Relaxed structures: Zn0.625Mg0.375Se0.5Te0.5/CdS0.875Se0.125 on InP(001)

Each layer is strained to the substrate's lattice, and an alloy is one quasirandom cell.

Bulk Zn0.625Mg0.375Se0.5Te0.5, strained in its (001) plane (6 Mg, 8 Se, 8 Te and 10 Zn atoms), relaxed in r2SCAN+rVV10:
32
Lattice="8.3226 0 0 0 8.3226 0 0 0 12.2005" pbc="T T T"
Zn 4.072 4.187 0.608
Mg 0.165 4.327 0.707
Mg 4.155 8.308 0.7
Zn 0.035 8.213 0.778
Se 6.283 8.269 2.135
Te 6.167 4.191 2.151
Se 2.204 4.265 2.223
Se 2.063 8.205 2.216
Mg 2.087 2.079 3.564
Mg 6.24 1.95 3.699
Zn 2.172 6.23 3.74
Mg 6.083 6.357 3.816
Te 0.068 6.237 5.3
Te 4.117 2.022 5.42
Te 0.042 2.107 5.371
Se 4.051 6.268 5.374
Zn 4.139 4.254 6.813
Zn 0.015 4.193 6.911
Zn 4.037 8.195 6.929
Mg 0.134 8.319 7.082
Te 6.213 4.198 8.44
Te 2.106 4.186 8.461
Te 6.123 8.287 8.516
Se 2.195 8.286 8.552
Zn 2.181 2 9.921
Zn 6.106 2.103 10.011
Zn 2.108 6.312 10.003
Zn 6.217 6.223 10.099
Te 0.025 2.009 11.423
Se 4.106 2.126 11.446
Se 4.127 6.205 11.423
Se 0.034 6.341 11.377

A superlattice of the two layers (24 Cd, 11 Mg, 21 S, 15 Se, 12 Te and 13 Zn atoms), relaxed in r2SCAN:
96
Lattice="8.3226 0 0 0 8.3226 0 0 0 36.003" pbc="T T T"
Mg 0.125 4.202 0.69
Zn 4.076 4.187 0.672
Mg 4.115 8.301 0.742
Zn 0.05 8.257 0.829
Se 6.268 8.279 2.134
Te 6.174 4.191 2.188
Se 2.164 4.259 2.22
Se 2.058 8.226 2.265
Mg 2.098 2.098 3.585
Mg 6.226 1.939 3.701
Zn 2.16 6.221 3.738
Mg 6.093 6.373 3.815
Te 0.064 6.238 5.299
Te 4.121 2.032 5.423
Te 0.034 2.102 5.361
Se 4.054 6.274 5.353
Zn 4.137 4.268 6.8
Zn 0.002 4.188 6.894
Zn 4.047 8.197 6.912
Mg 0.15 8.316 7.064
Te 2.098 4.192 8.436
Te 6.207 4.204 8.422
Se 2.203 8.292 8.529
Te 6.135 8.289 8.49
Zn 2.182 2.007 9.894
Zn 6.105 2.105 9.98
Zn 2.108 6.317 9.972
Zn 6.216 6.228 10.073
Se 0.034 6.339 11.341
Te 0.024 2.016 11.385
Se 4.107 2.129 11.416
Se 4.124 6.202 11.392
Zn 4.067 4.186 12.782
Mg 4.152 8.308 12.846
Mg 0.171 4.328 12.864
Zn 0.028 8.216 12.925
Te 6.181 4.188 14.298
Se 2.06 8.223 14.345
Se 6.278 8.259 14.278
Se 2.192 4.269 14.394
Mg 2.084 2.068 15.715
Mg 6.279 1.942 15.822
Zn 2.171 6.273 15.88
Mg 6.082 6.348 15.957
Te 0.062 6.26 17.429
Te 4.148 2.027 17.496
Te 0.052 2.055 17.53
Se 4.052 6.289 17.464
Cd 4.088 4.245 19.14
Cd 0.08 4.196 19.273
Cd 4.133 8.234 19.275
Cd 0.037 8.281 19.343
Se 6.207 4.191 20.721
S 6.225 8.282 20.74
S 2.124 4.186 20.768
S 2.107 8.292 20.808
Cd 6.217 2.025 22.219
Cd 2.112 2.09 22.207
Cd 2.093 6.226 22.279
Cd 6.238 6.286 22.305
S 0.006 2.076 23.644
S 4.162 2.074 23.712
S 0.01 6.244 23.731
S 4.159 6.245 23.755
Cd 0.007 0.031 25.145
Cd 0.001 4.129 25.137
Cd 4.161 0.011 25.192
Cd 4.167 4.148 25.181
S 2.068 0.02 26.622
S 6.261 0.019 26.621
S 2.068 4.143 26.621
S 6.261 4.142 26.619
Cd 2.026 6.246 28.043
Cd 6.301 6.239 28.045
Cd 2.079 2.078 28.104
Cd 6.245 2.083 28.106
S 0.002 2.069 29.563
S 4.161 2.08 29.56
Se 4.163 6.246 29.579
S 0.002 6.259 29.574
Cd 0.044 4.159 30.993
Cd 8.295 0.009 31.053
Cd 4.185 0.068 31.101
Cd 4.116 4.096 31.091
S 2.067 0.027 32.495
S 6.251 0.038 32.576
S 2.046 4.135 32.553
Se 6.276 4.128 32.592
Cd 2.073 6.269 33.93
Cd 2.038 2.051 34.01
Cd 6.241 6.304 34.061
Cd 6.274 2.022 34.174
S 4.111 6.205 35.444
S 4.097 2.121 35.509
S 0.041 6.34 35.47
S 0.058 1.974 35.603
